Relaxed surfaces of LaNiO2 (P4/mmm)

Miller indices refer to the conventional cell with roughly a = 4.0 Å, c = 3.3 Å. A slab's termination, or an adsorbate's site, needn't be the most stable one. Unless it was free, the lattice is the bulk crystal's, which may come from another functional.

A (001) slab (6 La, 6 Ni and 12 O atoms), relaxed in r2SCAN:
24
Lattice="5.5936 0 0 0 5.5936 0 0 0 25.7165" pbc="T T F"
Ni 2.797 0 8.01
O 1.556 1.241 8.224
O 4.037 4.353 8.224
La 0 0 9.458
La 2.797 2.797 9.458
O 4.204 1.408 10.992
O 1.389 4.186 10.992
Ni 2.797 0 11.218
Ni 0 2.797 11.194
O 1.401 1.395 11.315
O 4.192 4.198 11.315
La 0 0 12.853
La 2.797 2.797 12.853
O 4.198 1.401 14.388
O 1.395 4.192 14.388
Ni 2.797 0 14.511
Ni 0 2.797 14.487
O 1.407 1.389 14.711
O 4.186 4.204 14.711
La 0 0 16.247
La 2.797 2.797 16.247
O 4.353 1.556 17.481
O 1.24 4.037 17.481
Ni 0 2.797 17.695

A (001) slab with H2O added as an adsorbate (2 H, 12 La, 12 Ni and 25 O atoms), relaxed in r2SCAN with the first 26 atoms held:
51
Lattice="5.5936 5.5936 0 -5.5936 5.5936 0 0 0 25.7165" pbc="T T F"
Ni -2.797 5.594 6.76
Ni 2.797 5.594 6.76
O -1.556 4.353 6.974
O 4.037 4.353 6.974
O -4.037 6.834 6.974
O 1.556 6.834 6.974
La 0 0 8.208
La -2.797 2.797 8.208
La 2.797 2.797 8.208
La 0 5.594 8.208
O -1.389 1.408 9.742
O 1.389 4.186 9.742
O -1.389 7.001 9.742
O 1.389 9.78 9.742
Ni 0 2.797 9.944
Ni 0 8.39 9.944
Ni -2.797 5.594 9.968
Ni 2.797 5.594 9.968
O -1.401 4.198 10.065
O 4.192 4.198 10.065
O -4.192 6.989 10.065
O 1.401 6.989 10.065
La 0 0 11.603
La -2.797 2.797 11.603
La 2.797 2.797 11.603
La 0 5.594 11.603
O -1.402 1.407 13.148
O 1.39 4.198 13.148
Ni 0 2.797 13.232
Ni -2.798 5.595 13.237
O -1.392 6.989 13.152
Ni 0.004 8.386 13.248
O 1.402 9.782 13.151
Ni 2.793 5.597 13.258
O 4.186 4.204 13.426
O -4.187 6.985 13.419
O -1.405 4.201 13.456
O 1.407 6.984 13.485
La -0.01 0.014 14.979
La -2.767 2.811 15.005
La 2.784 2.808 14.98
La -0.014 5.565 15.006
O -1.233 1.539 16.217
O 1.259 4.031 16.217
O -1.263 7.175 16.298
O 1.217 9.656 16.298
Ni 0.069 2.729 16.44
Ni -0.029 8.421 16.489
O -1.93 4.728 16.895
H -2.907 4.591 16.987
H -1.792 5.704 16.99

A (001) slab with NH3 added as an adsorbate (3 H, 12 La, 1 N, 12 Ni and 24 O atoms), relaxed in r2SCAN with the first 26 atoms held:
52
Lattice="5.5936 5.5936 0 -5.5936 5.5936 0 0 0 25.7165" pbc="T T F"
Ni -2.797 5.594 6.76
Ni 2.797 5.594 6.76
O -1.556 4.353 6.974
O 4.037 4.353 6.974
O -4.037 6.834 6.974
O 1.556 6.834 6.974
La 0 0 8.208
La -2.797 2.797 8.208
La 2.797 2.797 8.208
La 0 5.594 8.208
O -1.389 1.408 9.742
O 1.389 4.186 9.742
O -1.389 7.001 9.742
O 1.389 9.78 9.742
Ni 0 2.797 9.944
Ni 0 8.39 9.944
Ni -2.797 5.594 9.968
Ni 2.797 5.594 9.968
O -1.401 4.198 10.065
O 4.192 4.198 10.065
O -4.192 6.989 10.065
O 1.401 6.989 10.065
La 0 0 11.603
La -2.797 2.797 11.603
La 2.797 2.797 11.603
La 0 5.594 11.603
O -1.402 1.41 13.147
O 1.387 4.199 13.146
O -1.391 6.987 13.147
O 1.403 9.782 13.147
Ni -0.003 2.799 13.241
Ni 0.004 8.386 13.243
Ni -2.797 5.593 13.25
Ni 2.791 5.599 13.26
O 4.186 4.204 13.415
O -4.187 6.984 13.404
O -1.407 4.204 13.473
O 1.406 6.985 13.495
La -0.008 0.016 14.971
La -2.775 2.82 15.017
La 2.782 2.804 14.971
La -0.023 5.572 15.017
O -1.233 1.535 16.23
O 1.263 4.031 16.229
O -1.263 7.184 16.268
O 1.207 9.655 16.267
Ni 0.084 2.714 16.405
Ni -0.027 8.418 16.46
N -1.81 4.607 17.242
H -2.82 4.465 17.325
H -1.663 5.617 17.329
H -1.365 4.158 18.035

A (001) slab with NH3 added as an adsorbate (3 H, 12 La, 1 N, 12 Ni and 24 O atoms), relaxed in r2SCAN with the first 26 atoms held:
52
Lattice="5.5936 5.5936 0 -5.5936 5.5936 0 0 0 25.7165" pbc="T T F"
Ni -2.797 5.594 6.76
Ni 2.797 5.594 6.76
O -1.556 4.353 6.974
O 4.037 4.353 6.974
O -4.037 6.834 6.974
O 1.556 6.834 6.974
La 0 0 8.208
La -2.797 2.797 8.208
La 2.797 2.797 8.208
La 0 5.594 8.208
O -1.389 1.408 9.742
O 1.389 4.186 9.742
O -1.389 7.001 9.742
O 1.389 9.78 9.742
Ni 0 2.797 9.944
Ni 0 8.39 9.944
Ni -2.797 5.594 9.968
Ni 2.797 5.594 9.968
O -1.401 4.198 10.065
O 4.192 4.198 10.065
O -4.192 6.989 10.065
O 1.401 6.989 10.065
La 0 0 11.603
La -2.797 2.797 11.603
La 2.797 2.797 11.603
La 0 5.594 11.603
O -1.397 1.402 13.141
O 1.388 4.198 13.137
O 1.395 9.787 13.126
Ni -0.002 2.798 13.248
Ni 2.792 5.592 13.246
O -1.389 6.986 13.15
Ni 0.008 8.385 13.246
Ni -2.792 5.585 13.26
O 4.177 4.192 13.422
O -4.18 6.988 13.408
O -1.402 4.199 13.502
O 1.415 6.985 13.496
La -2.742 2.754 15.04
La 2.781 2.791 14.975
La 0.016 5.585 15.011
La 5.573 5.597 14.958
O -1.341 1.437 16.21
O 1.174 4.003 16.211
O -1.237 7.18 16.261
O 1.255 9.672 16.31
Ni 0.011 8.418 16.449
Ni 0.202 2.51 16.546
H -4.424 5.715 17.559
N 0.945 1.075 17.879
H -3.828 7.011 18.367
H 0.195 0.978 18.557
